Relaxed structures from a DFT study of the reaction O-H* + SiMe3(NC4H8) → O-SiMe2(NC4H8)* + CH4 (first ligand exchange) on amorphous SiO2 with 4.1 OH per nm²

They can include metastable forms and reference structures, such as a clean host or a free molecule. Learned potentials proposed many of the starting structures, and made any amorphous part.

A slab (C7H29NO60Si30), relaxed in r2SCAN+rVV10 with the first 34 atoms held:
127
Lattice="12.0481 0 0 -0.1842 12.0409 0 0 0 27.5" pbc="T T F"
H 6.495 8.504 6
H 1.397 2.37 6.221
H 5.891 4.253 6.189
H 11.44 11.547 6.235
O 0.269 11.591 6.618
O 0.771 2.226 6.933
O 8.161 3.645 7.092
H 10.633 4.226 7.212
Si 6.606 3.958 7.436
Si 6.571 8.685 7.449
Si 0.771 0.764 7.654
O 7.192 10.182 7.743
H 2.94 4.14 7.884
Si 9.444 3.98 8.027
O 5.941 2.668 8.148
O 7.549 7.546 8.092
O 5.076 8.57 8.086
O 2.237 0.405 8.21
O 6.488 5.182 8.481
O 9.145 0.083 8.704
O 11.695 0.874 8.784
O 9.067 5.368 8.81
O 3.884 10.753 8.875
O 9.703 2.679 8.951
Si 7.654 6.183 8.968
Si 7.948 10.878 9
Si 3.326 0.06 9.347
Si 10.2 1.178 9.301
Si 4.285 9.267 9.312
O 8.806 9.659 9.647
O 2.968 8.441 9.835
O 6.863 11.426 10.101
O 5.329 9.28 10.562
O 2.308 11.819 10.685
Si 3.029 4.297 9.331
O 3.033 5.893 9.454
O 4.468 1.164 9.659
Si 5.369 2.509 9.663
O 4.396 3.745 9.993
O 1.824 3.601 10.166
O 7.32 6.418 10.535
Si 2.853 7.018 10.568
O 6.553 2.595 10.772
O 10.364 1.103 10.901
Si 9.188 9.467 11.22
O 1.408 6.768 11.264
O 11.741 3.288 11.542
O 10.663 10.012 11.527
O 4.132 7.032 11.58
Si 1.305 3.318 11.676
O 9.003 7.951 11.711
Si 7.11 11.495 11.703
O 9.048 3.183 11.765
Si 10.461 2.375 11.91
Si 4.973 8.396 11.909
O 7.995 0.853 12.036
Si 7.619 2.425 11.983
Si 7.665 7.064 11.973
Si 2.003 0.283 12.139
O 8.154 10.342 12.107
O 1.959 1.92 12.231
O 0.325 11.799 12.377
O 6.413 7.983 12.494
O 1.702 4.577 12.662
Si 1.167 6.13 12.742
O 5.859 11.355 12.721
Si 11.399 10.608 12.835
O 3.997 9.256 12.866
O 7.942 6.021 13.162
O 11.713 6.154 13.344
O 2.758 11.619 13.268
O 10.739 1.853 13.402
O 0.206 9.36 13.407
O 7.07 2.764 13.454
O 1.959 7.202 13.691
O 10.335 11.278 13.888
H 3.928 5.088 13.95
Si 3.378 10.275 13.957
H 5.651 5.004 14.323
Si 1.154 8.463 14.373
Si 5.962 11.313 14.37
Si 10.285 0.75 14.491
H 4.793 6.538 14.459
H 8.014 10.411 14.464
C 4.704 5.463 14.618
Si 8.27 6.373 14.741
O 9.705 7.162 14.735
H 4.236 2.071 14.768
O 6.244 0.762 14.946
O 8.758 1.106 14.864
Si 7.352 1.965 14.881
Si 11.196 6.57 14.86
O 2.295 9.49 14.886
O 7.139 10.297 14.855
O 4.572 10.721 14.939
H 2.911 3.211 15.042
H 7.108 8.281 15.134
O 7.149 7.347 15.383
O 0.158 7.739 15.427
C 3.602 2.523 15.529
O 8.477 5.048 15.612
H 2.67 0.574 15.813
O 11.237 0.818 15.802
H 7.859 4.233 15.788
O 11.234 5.289 15.845
H 10.331 4.942 15.981
O 7.134 2.984 16.057
H 5.53 3.115 16.239
H 1.813 5.002 16.197
C 2.892 1.475 16.382
H 11.088 1.555 16.398
Si 4.31 5.112 16.391
N 4.501 3.28 16.492
H 2.381 6.566 16.747
H 1.943 1.871 16.756
C 2.548 5.49 16.841
H 4.701 0.63 17.209
C 3.86 1.242 17.539
H 6.515 5.415 17.458
C 5.502 5.777 17.641
H 5.536 6.866 17.579
C 4.334 2.652 17.847
H 2.313 5.226 17.874
H 3.395 0.763 18.4
H 5.289 2.71 18.368
H 3.579 3.207 18.409
H 5.205 5.501 18.656

A slab (C7H29NO60Si30), relaxed in r2SCAN+rVV10 with the first 34 atoms held:
127
Lattice="12.0481 0 0 -0.1842 12.0409 0 0 0 27.5" pbc="T T F"
H 6.495 8.504 6
H 1.397 2.37 6.221
H 5.891 4.253 6.189
H 11.44 11.547 6.235
O 0.269 11.591 6.618
O 0.771 2.226 6.933
O 8.161 3.645 7.092
H 10.633 4.226 7.212
Si 6.606 3.958 7.436
Si 6.571 8.685 7.449
Si 0.771 0.764 7.654
O 7.192 10.182 7.743
H 2.94 4.14 7.884
Si 9.444 3.98 8.027
O 5.941 2.668 8.148
O 7.549 7.546 8.092
O 5.076 8.57 8.086
O 2.237 0.405 8.21
O 6.488 5.182 8.481
O 9.145 0.083 8.704
O 11.695 0.874 8.784
O 9.067 5.368 8.81
O 3.884 10.753 8.875
O 9.703 2.679 8.951
Si 7.654 6.183 8.968
Si 7.948 10.878 9
Si 3.326 0.06 9.347
Si 10.2 1.178 9.301
Si 4.285 9.267 9.312
O 8.806 9.659 9.647
O 2.968 8.441 9.835
O 6.863 11.426 10.101
O 5.329 9.28 10.562
O 2.308 11.819 10.685
Si 3.029 4.296 9.331
O 3.03 5.893 9.456
O 4.467 1.164 9.66
Si 5.37 2.509 9.663
O 4.396 3.745 9.993
O 1.824 3.599 10.166
O 7.32 6.418 10.535
Si 2.853 7.018 10.569
O 6.553 2.595 10.773
O 10.365 1.103 10.901
Si 9.188 9.465 11.219
O 1.407 6.77 11.266
O 11.74 3.289 11.542
O 10.663 10.01 11.524
O 4.132 7.032 11.579
Si 1.305 3.318 11.676
O 9.003 7.95 11.711
Si 7.111 11.494 11.703
O 9.048 3.181 11.77
Si 10.462 2.375 11.911
Si 4.972 8.397 11.91
O 7.997 0.851 12.034
Si 7.619 2.422 11.985
Si 7.664 7.064 11.973
Si 2.003 0.282 12.139
O 8.154 10.34 12.106
O 1.957 1.92 12.231
O 0.325 11.797 12.375
O 6.412 7.984 12.494
O 1.702 4.577 12.661
Si 1.167 6.129 12.744
O 5.861 11.355 12.723
Si 11.4 10.605 12.833
O 3.996 9.258 12.865
O 7.939 6.021 13.164
O 11.714 6.152 13.347
O 2.759 11.62 13.268
O 10.746 1.85 13.402
O 0.209 9.356 13.401
O 7.069 2.756 13.456
O 1.96 7.2 13.694
H 3.936 5.112 13.925
O 10.337 11.273 13.886
Si 3.378 10.277 13.957
H 5.653 4.999 14.316
Si 1.155 8.463 14.371
H 8.008 10.39 14.448
Si 5.965 11.308 14.372
Si 10.291 0.746 14.49
H 4.814 6.54 14.476
C 4.708 5.463 14.61
Si 8.268 6.374 14.742
O 9.703 7.164 14.733
H 4.234 1.991 14.761
O 8.764 1.103 14.863
Si 7.358 1.96 14.884
H 2.965 3.212 14.932
Si 11.193 6.572 14.862
O 2.293 9.493 14.885
O 7.137 10.285 14.852
O 4.571 10.723 14.939
O 6.253 0.754 14.954
H 7.107 8.281 15.14
O 7.148 7.346 15.388
O 0.157 7.741 15.427
C 3.594 2.507 15.474
O 8.476 5.048 15.612
H 2.501 0.647 15.771
O 11.248 0.809 15.797
H 7.861 4.231 15.788
O 11.228 5.294 15.85
H 10.323 4.948 15.983
O 7.139 2.982 16.057
H 1.806 4.942 16.149
H 5.521 3.093 16.207
C 2.796 1.533 16.332
H 11.143 1.577 16.363
Si 4.294 5.081 16.372
N 4.491 3.249 16.452
H 1.884 2.012 16.698
H 2.341 6.511 16.715
C 2.524 5.437 16.806
H 4.535 0.561 17.171
C 3.739 1.236 17.494
H 6.487 5.382 17.462
C 5.472 5.742 17.637
H 5.506 6.831 17.576
C 4.31 2.61 17.803
H 2.279 5.163 17.834
H 5.277 2.601 18.305
H 3.238 0.797 18.356
H 3.605 3.205 18.388
H 5.168 5.465 18.649

A slab (C7H29NO60Si30), relaxed in r2SCAN+rVV10 with the first 34 atoms held:
127
Lattice="12.0481 0 0 -0.1842 12.0409 0 0 0 27.5" pbc="T T F"
H 6.495 8.504 6
H 1.397 2.37 6.221
H 5.891 4.253 6.189
H 11.44 11.547 6.235
O 0.269 11.591 6.618
O 0.771 2.226 6.933
O 8.161 3.645 7.092
H 10.633 4.226 7.212
Si 6.606 3.958 7.436
Si 6.571 8.685 7.449
Si 0.771 0.764 7.654
O 7.192 10.182 7.743
H 2.94 4.14 7.884
Si 9.444 3.98 8.027
O 5.941 2.668 8.148
O 7.549 7.546 8.092
O 5.076 8.57 8.086
O 2.237 0.405 8.21
O 6.488 5.182 8.481
O 9.145 0.083 8.704
O 11.695 0.874 8.784
O 9.067 5.368 8.81
O 3.884 10.753 8.875
O 9.703 2.679 8.951
Si 7.654 6.183 8.968
Si 7.948 10.878 9
Si 3.326 0.06 9.347
Si 10.2 1.178 9.301
Si 4.285 9.267 9.312
O 8.806 9.659 9.647
O 2.968 8.441 9.835
O 6.863 11.426 10.101
O 5.329 9.28 10.562
O 2.308 11.819 10.685
Si 3.014 4.297 9.33
O 3.025 5.893 9.456
O 4.473 1.162 9.661
Si 5.366 2.514 9.669
O 4.38 3.741 9.99
O 1.798 3.608 10.156
O 7.324 6.42 10.537
Si 2.852 7.019 10.569
O 6.536 2.625 10.801
O 10.355 1.099 10.903
Si 9.201 9.471 11.211
O 1.404 6.78 11.266
O 10.691 9.998 11.463
O 11.736 3.273 11.582
O 4.132 7.031 11.579
Si 1.305 3.32 11.676
O 9.005 7.96 11.716
Si 7.111 11.49 11.705
O 9.048 3.177 11.793
Si 10.457 2.354 11.932
Si 4.966 8.399 11.911
O 7.969 0.862 12.032
Si 7.61 2.434 12.006
Si 7.664 7.077 11.969
Si 2.015 0.294 12.138
O 8.182 10.358 12.101
O 1.97 1.926 12.21
O 0.333 11.806 12.367
O 6.41 7.985 12.497
O 1.709 4.583 12.647
Si 1.18 6.129 12.742
O 5.873 11.326 12.734
O 3.98 9.265 12.848
Si 11.431 10.581 12.774
O 7.961 6.035 13.161
O 0.256 9.332 13.311
O 2.772 11.636 13.264
O 10.721 1.803 13.421
O 11.732 6.151 13.367
O 7.105 2.758 13.51
O 1.978 7.201 13.689
O 10.344 11.196 13.828
Si 3.379 10.29 13.948
Si 1.179 8.482 14.335
Si 5.958 11.279 14.386
Si 10.275 0.645 14.462
H 8.004 10.365 14.482
Si 8.309 6.4 14.721
O 9.74 7.176 14.742
O 8.73 0.956 14.8
Si 7.366 1.861 14.866
Si 11.241 6.599 14.882
O 2.288 9.518 14.873
O 7.128 10.256 14.872
O 4.573 10.683 14.943
O 6.215 0.733 14.962
H 0.774 2.906 15.005
H 2.533 3.026 15.116
H 7.02 8.197 15.181
O 7.15 7.269 15.419
O 0.169 7.812 15.409
H 1.724 1.509 15.511
C 1.646 2.595 15.586
O 8.515 5.023 15.572
H 2.199 5.954 15.72
O 11.18 0.647 15.798
H 9.432 4.924 15.896
O 11.264 5.367 15.913
H 7.633 3.689 16.053
O 7.289 2.779 16.17
H 11.07 1.361 16.428
H 0.095 5.16 16.485
H 3.362 4.99 16.613
C 2.481 5.63 16.722
H 3.061 7.71 17.09
N 1.332 4.893 17.341
Si 1.513 3.128 17.361
C 2.769 6.818 17.646
H 11.109 2.866 17.777
H 3.952 2.973 17.848
H 0.736 7.537 17.841
C -0.015 2.497 18.236
H 12.009 1.405 18.268
H 3.094 1.527 18.349
C 3.032 2.617 18.316
H 3.589 6.57 18.325
C 1.472 6.993 18.434
C 1.015 5.556 18.634
H -0.053 5.467 18.841
H -0.03 2.839 19.274
H 3.013 2.975 19.347
H 1.613 7.519 19.379
H 1.564 5.095 19.466

A slab (C7H29NO60Si30), relaxed in r2SCAN+rVV10 with the first 34 atoms held:
127
Lattice="12.0481 0 0 -0.1842 12.0409 0 0 0 27.5" pbc="T T F"
H 6.495 8.504 6
H 1.397 2.37 6.221
H 5.891 4.253 6.189
H 11.44 11.547 6.236
O 0.269 11.59 6.618
O 0.771 2.226 6.933
O 8.161 3.645 7.092
H 10.634 4.226 7.212
Si 6.606 3.958 7.436
Si 6.571 8.685 7.449
Si 0.771 0.764 7.654
O 7.192 10.182 7.744
H 2.94 4.14 7.884
Si 9.444 3.98 8.027
O 5.941 2.668 8.148
O 7.549 7.546 8.092
O 5.076 8.57 8.086
O 2.237 0.405 8.21
O 6.488 5.182 8.481
O 9.145 0.083 8.704
O 11.695 0.874 8.784
O 9.067 5.368 8.81
O 3.884 10.753 8.875
O 9.703 2.679 8.951
Si 7.654 6.183 8.968
Si 7.948 10.878 9
Si 3.326 0.06 9.346
Si 10.2 1.178 9.301
Si 4.285 9.267 9.312
O 8.806 9.659 9.647
O 2.968 8.441 9.835
O 6.863 11.426 10.101
O 5.329 9.28 10.562
O 2.308 11.819 10.685
Si 3.017 4.293 9.329
O 3.032 5.89 9.449
O 4.473 1.161 9.66
Si 5.367 2.512 9.669
O 4.381 3.74 9.992
O 1.802 3.598 10.153
O 7.319 6.42 10.535
Si 2.858 7.016 10.561
O 6.533 2.619 10.804
O 10.346 1.093 10.903
O 1.406 6.778 11.245
Si 9.196 9.469 11.214
O 10.683 9.993 11.489
O 11.725 3.269 11.557
O 4.135 7.026 11.574
Si 1.292 3.312 11.666
O 9 7.957 11.715
Si 7.106 11.488 11.706
O 9.04 3.175 11.791
Si 10.449 2.354 11.925
Si 4.964 8.397 11.91
O 7.961 0.859 12.044
Si 7.604 2.432 12.011
Si 7.659 7.075 11.967
Si 2.007 0.282 12.14
O 8.176 10.356 12.103
O 1.949 1.919 12.22
O 0.329 11.788 12.368
O 6.406 7.985 12.498
O 1.685 4.579 12.637
Si 1.166 6.132 12.716
O 5.864 11.32 12.729
O 3.973 9.257 12.848
Si 11.422 10.574 12.801
O 7.952 6.03 13.157
O 11.707 6.176 13.306
O 2.76 11.623 13.268
O 10.723 1.811 13.415
O 0.229 9.322 13.357
O 7.098 2.761 13.513
O 1.968 7.184 13.679
O 10.348 11.215 13.856
Si 3.367 10.274 13.953
H 3.041 3.48 14.449
Si 1.168 8.452 14.355
Si 5.949 11.272 14.381
Si 10.28 0.671 14.474
H 7.998 10.366 14.483
Si 8.292 6.394 14.719
O 9.729 7.161 14.744
O 8.735 0.98 14.819
Si 11.224 6.564 14.839
Si 7.356 1.864 14.871
O 2.283 9.49 14.877
O 7.121 10.253 14.868
O 4.564 10.679 14.94
O 6.214 0.727 14.955
H 0.911 2.844 15.22
H 7.011 8.199 15.174
O 7.136 7.269 15.411
O 0.17 7.741 15.416
H 3.629 2.208 15.517
C 3.07 3.143 15.486
O 8.481 5.019 15.574
H 2.316 5.787 15.728
O 11.198 0.72 15.803
H 9.417 4.875 15.824
O 11.221 5.263 15.782
H 4.513 4.751 15.886
C 1.639 2.981 16.025
H 7.593 3.693 16.063
O 7.252 2.78 16.175
H 0.076 4.853 16.177
C 3.678 4.236 16.363
H 11.012 1.4 16.456
C 2.486 5.151 16.603
H 1.561 2.107 16.678
N 1.324 4.235 16.789
H 4.035 3.819 17.308
H 2.603 5.81 17.466
H 10.686 3.089 17.68
H 11.763 1.785 18.27
C 11.423 2.81 18.439
Si 0.799 4.021 18.471
H 11.471 6.074 18.457
C 0.217 5.677 19.091
H 1.018 6.418 19.127
H 2.571 2.41 19.154
H 10.903 2.813 19.399
C 2.179 3.356 19.536
H 3.012 4.059 19.605
H 11.869 5.576 20.105
H 1.819 3.175 20.553

A slab (C6H25NO60Si30), relaxed in r2SCAN+rVV10 with the first 34 atoms held:
122
Lattice="12.0481 0 0 -0.1842 12.0409 0 0 0 27.5" pbc="T T F"
H 6.495 8.504 6
H 1.397 2.37 6.221
H 5.891 4.253 6.189
H 11.44 11.547 6.235
O 0.269 11.591 6.618
O 0.771 2.226 6.933
O 8.161 3.645 7.092
H 10.633 4.226 7.212
Si 6.606 3.958 7.436
Si 6.571 8.685 7.449
Si 0.771 0.764 7.654
O 7.192 10.182 7.743
H 2.94 4.14 7.884
Si 9.444 3.98 8.027
O 5.941 2.668 8.148
O 7.549 7.546 8.092
O 5.076 8.57 8.086
O 2.237 0.405 8.21
O 6.488 5.182 8.481
O 9.145 0.083 8.704
O 11.695 0.874 8.784
O 9.067 5.368 8.81
O 3.884 10.753 8.875
O 9.703 2.679 8.951
Si 7.654 6.183 8.968
Si 7.948 10.878 9
Si 3.326 0.06 9.347
Si 10.2 1.178 9.301
Si 4.285 9.267 9.312
O 8.806 9.659 9.647
O 2.968 8.441 9.835
O 6.863 11.426 10.101
O 5.329 9.28 10.562
O 2.308 11.819 10.685
Si 3.016 4.288 9.323
O 3.006 5.883 9.457
O 4.47 1.164 9.66
Si 5.365 2.514 9.667
O 4.382 3.745 9.991
O 1.802 3.559 10.117
O 7.318 6.417 10.535
Si 2.844 7.018 10.563
O 6.531 2.62 10.8
O 10.352 1.101 10.903
O 1.39 6.794 11.249
Si 9.187 9.476 11.222
O 11.734 3.281 11.546
O 10.663 10.008 11.542
Si 1.303 3.3 11.636
O 4.127 7.024 11.571
O 8.994 7.96 11.713
Si 7.098 11.495 11.706
O 9.037 3.186 11.769
Si 10.449 2.374 11.91
Si 4.957 8.394 11.907
O 7.961 0.864 12.043
Si 7.605 2.438 12.004
Si 7.653 7.077 11.967
Si 2.003 0.268 12.142
O 8.16 10.358 12.107
O 1.945 1.906 12.204
O 0.332 11.767 12.396
O 6.4 7.986 12.492
O 1.736 4.576 12.579
Si 1.181 6.113 12.712
O 5.849 11.333 12.723
O 3.965 9.251 12.847
Si 11.402 10.582 12.861
O 7.944 6.043 13.166
O 11.734 6.078 13.336
O 2.754 11.611 13.276
O 10.714 1.853 13.406
O 0.168 9.31 13.443
O 7.105 2.775 13.505
O 1.963 7.177 13.673
O 10.358 11.269 13.922
Si 3.357 10.257 13.959
H 1.061 3.089 14.4
Si 1.15 8.417 14.383
Si 5.934 11.289 14.375
Si 10.285 0.747 14.501
H 8.008 10.449 14.52
H 3.301 3.869 14.684
Si 8.276 6.438 14.724
O 9.751 7.134 14.739
O 8.729 1.004 14.833
O 6.201 0.745 14.941
Si 7.344 1.884 14.87
Si 11.222 6.481 14.854
O 2.272 9.468 14.882
O 7.121 10.287 14.864
O 4.558 10.676 14.938
H 7.058 8.313 15.129
H 1.668 1.696 15.279
C 1.522 2.779 15.336
O 7.159 7.383 15.379
O 0.187 7.642 15.439
C 2.841 3.51 15.604
O 8.386 5.081 15.618
O 11.184 0.946 15.81
O 11.1 5.182 15.795
H 9.321 4.907 15.857
H 11.725 4.365 15.956
H 1.997 5.469 16.017
H 3.554 2.84 16.092
H 7.522 3.73 16.055
O 7.218 2.804 16.167
N 0.598 3.161 16.453
C 2.445 4.632 16.561
Si 11.717 1.808 17.102
H 3.284 5.021 17.138
C 1.392 3.959 17.43
H 1.655 0.386 17.512
H 9.657 3.119 17.513
H 0.737 4.664 17.947
C 0.761 0.666 18.074
C 10.308 2.468 18.099
H 1.876 3.32 18.179
H 0.036 11.787 18.308
H 9.689 1.651 18.476
H 1.082 1.108 19.019
H 10.67 3.036 18.96

A slab (C6H25NO60Si30), relaxed in r2SCAN+rVV10 with the first 34 atoms held:
122
Lattice="12.0481 0 0 -0.1842 12.0409 0 0 0 27.5" pbc="T T F"
H 6.495 8.504 6
H 1.397 2.37 6.221
H 5.891 4.253 6.189
H 11.44 11.547 6.235
O 0.269 11.591 6.618
O 0.771 2.226 6.933
O 8.161 3.645 7.092
H 10.633 4.226 7.212
Si 6.606 3.958 7.436
Si 6.571 8.685 7.449
Si 0.771 0.764 7.654
O 7.192 10.182 7.743
H 2.94 4.14 7.884
Si 9.444 3.98 8.027
O 5.941 2.668 8.148
O 7.549 7.546 8.092
O 5.076 8.57 8.086
O 2.237 0.405 8.21
O 6.488 5.182 8.481
O 9.145 0.083 8.704
O 11.695 0.874 8.784
O 9.067 5.368 8.81
O 3.884 10.753 8.875
O 9.703 2.679 8.951
Si 7.654 6.183 8.968
Si 7.948 10.878 9
Si 3.326 0.06 9.347
Si 10.2 1.178 9.301
Si 4.285 9.267 9.312
O 8.806 9.659 9.647
O 2.968 8.441 9.835
O 6.863 11.426 10.101
O 5.329 9.28 10.562
O 2.308 11.819 10.685
Si 3.015 4.296 9.322
O 3.009 5.89 9.457
O 4.47 1.165 9.661
Si 5.361 2.517 9.665
O 4.38 3.748 9.988
O 1.801 3.576 10.121
O 7.337 6.403 10.546
Si 2.839 7.02 10.568
O 6.529 2.634 10.797
O 10.356 1.1 10.902
Si 9.184 9.482 11.225
O 1.387 6.786 11.256
O 11.74 3.28 11.544
O 10.662 10.013 11.538
Si 1.308 3.307 11.64
O 4.12 7.028 11.578
O 9.049 3.198 11.741
O 8.995 7.967 11.723
Si 7.099 11.506 11.705
Si 10.454 2.377 11.902
Si 4.954 8.397 11.907
O 7.966 0.878 12.023
Si 7.619 2.452 11.984
Si 7.657 7.081 11.975
Si 2.004 0.275 12.138
O 8.155 10.366 12.106
O 1.958 1.911 12.193
O 0.329 11.782 12.383
O 6.398 7.99 12.479
O 1.73 4.573 12.598
Si 1.172 6.112 12.724
O 5.845 11.373 12.723
Si 11.415 10.583 12.849
O 3.977 9.262 12.854
O 7.936 6.086 13.219
O 11.725 6.084 13.347
O 2.748 11.614 13.275
O 10.701 1.86 13.404
O 0.196 9.317 13.417
O 7.149 2.799 13.493
O 1.963 7.174 13.681
O 10.385 11.263 13.925
Si 3.356 10.264 13.96
H 1.164 2.849 14.379
Si 1.151 8.419 14.383
Si 5.913 11.361 14.373
Si 10.297 0.74 14.492
H 3.402 3.649 14.578
H 8.03 10.739 14.702
O 8.718 0.929 14.785
Si 7.388 1.892 14.844
Si 8.208 6.594 14.754
O 9.756 7.054 14.831
O 6.177 0.822 14.934
Si 11.246 6.444 14.893
O 2.279 9.469 14.884
O 7.14 10.416 14.886
O 4.557 10.71 14.934
H 7.225 8.678 15.054
H 1.779 1.5 15.321
C 1.639 2.587 15.323
O 7.225 7.735 15.296
O 0.175 7.667 15.434
C 2.973 3.317 15.524
O 11.164 0.956 15.815
O 11.243 5.169 15.845
O 7.909 5.35 15.782
H 11.846 4.364 15.92
H 2.17 5.301 15.908
H 3.697 2.655 16.004
H 7.614 3.763 15.97
O 7.395 2.82 16.138
N 0.748 3.039 16.431
C 2.619 4.47 16.463
H 7.562 5.684 16.615
H 3.477 4.857 17.012
Si 11.737 1.811 17.098
H 9.845 3.351 17.377
C 1.573 3.837 17.371
H 1.473 0.166 17.587
H 0.947 4.568 17.887
C 10.369 2.643 18.02
C 0.635 0.6 18.14
H 2.065 3.206 18.125
H 9.641 1.92 18.391
H 11.85 11.818 18.449
H 10.76 3.196 18.879
H 1.033 1.064 19.044

A slab (C6H25NO60Si30), relaxed in r2SCAN+rVV10 with the first 34 atoms held:
122
Lattice="12.0481 0 0 -0.1842 12.0409 0 0 0 27.5" pbc="T T F"
H 6.495 8.504 6
H 1.397 2.37 6.221
H 5.891 4.253 6.189
H 11.44 11.547 6.235
O 0.269 11.591 6.618
O 0.771 2.226 6.933
O 8.161 3.645 7.092
H 10.633 4.226 7.212
Si 6.606 3.958 7.436
Si 6.571 8.685 7.449
Si 0.771 0.764 7.654
O 7.192 10.182 7.743
H 2.94 4.14 7.884
Si 9.444 3.98 8.027
O 5.941 2.668 8.148
O 7.549 7.546 8.092
O 5.076 8.57 8.086
O 2.237 0.405 8.21
O 6.488 5.182 8.481
O 9.145 0.083 8.704
O 11.695 0.874 8.784
O 9.067 5.368 8.81
O 3.884 10.753 8.875
O 9.703 2.679 8.951
Si 7.654 6.183 8.968
Si 7.948 10.878 9
Si 3.326 0.06 9.347
Si 10.2 1.178 9.301
Si 4.285 9.267 9.312
O 8.806 9.659 9.647
O 2.968 8.441 9.835
O 6.863 11.426 10.101
O 5.329 9.28 10.562
O 2.308 11.819 10.685
Si 3.011 4.296 9.33
O 2.995 5.89 9.478
O 4.471 1.165 9.662
Si 5.366 2.517 9.67
O 4.382 3.748 9.987
O 1.801 3.584 10.144
O 7.319 6.421 10.535
Si 2.842 7.026 10.585
O 6.529 2.626 10.813
O 10.355 1.098 10.902
Si 9.201 9.469 11.21
O 1.404 6.805 11.306
O 10.693 9.989 11.467
O 11.73 3.281 11.558
O 4.131 7.035 11.585
Si 1.299 3.317 11.662
O 9.001 7.958 11.714
Si 7.114 11.492 11.704
O 9.047 3.179 11.787
Si 10.457 2.361 11.92
Si 4.963 8.404 11.913
O 7.975 0.862 12.026
Si 7.612 2.433 12.011
Si 7.657 7.08 11.965
Si 2.014 0.293 12.137
O 8.187 10.361 12.102
O 1.959 1.925 12.211
O 0.334 11.8 12.36
O 6.408 7.995 12.495
O 1.703 4.581 12.627
O 5.877 11.33 12.734
Si 1.184 6.124 12.772
O 3.975 9.271 12.849
Si 11.444 10.568 12.773
O 7.946 6.039 13.161
O 0.282 9.323 13.296
O 2.772 11.642 13.266
O 10.739 1.813 13.407
O 11.729 6.141 13.393
O 7.132 2.744 13.525
O 1.98 7.178 13.738
O 10.366 11.185 13.842
Si 3.381 10.297 13.952
H 3.704 4.794 14.313
Si 1.19 8.481 14.346
Si 10.316 0.658 14.447
H 7.999 10.337 14.427
Si 5.969 11.273 14.386
H 3.685 2.351 14.549
H 1.387 3.007 14.711
Si 8.28 6.43 14.717
O 9.717 7.204 14.727
O 8.767 0.923 14.799
Si 7.408 1.841 14.877
Si 11.219 6.641 14.878
O 2.291 9.525 14.88
O 7.138 10.237 14.852
O 4.58 10.689 14.941
O 6.253 0.717 14.974
H 7.014 8.253 15.163
C 3.91 4.405 15.313
C 3.447 2.953 15.428
O 7.13 7.32 15.396
O 0.143 7.85 15.41
H 4.974 4.531 15.516
O 8.465 5.064 15.586
O 11.283 0.838 15.734
C 1.937 3.072 15.657
H 9.375 4.952 15.916
O 11.222 5.436 15.947
H 7.642 3.681 16.062
H 2.914 6.177 16.113
O 7.343 2.757 16.182
H 1.558 2.271 16.299
H 3.925 2.481 16.29
N 1.751 4.397 16.281
C 3.038 5.115 16.342
H 11.288 0.152 16.403
H 11.167 2.72 17.136
Si 0.318 4.875 17.067
H 3.492 5.04 17.339
H 1.202 7.09 17.767
C 11.474 3.465 17.871
C 0.691 6.256 18.248
H 10.577 3.823 18.384
H 0.057 2.967 18.61
H 11.819 6.642 18.692
H 1.327 5.895 19.06
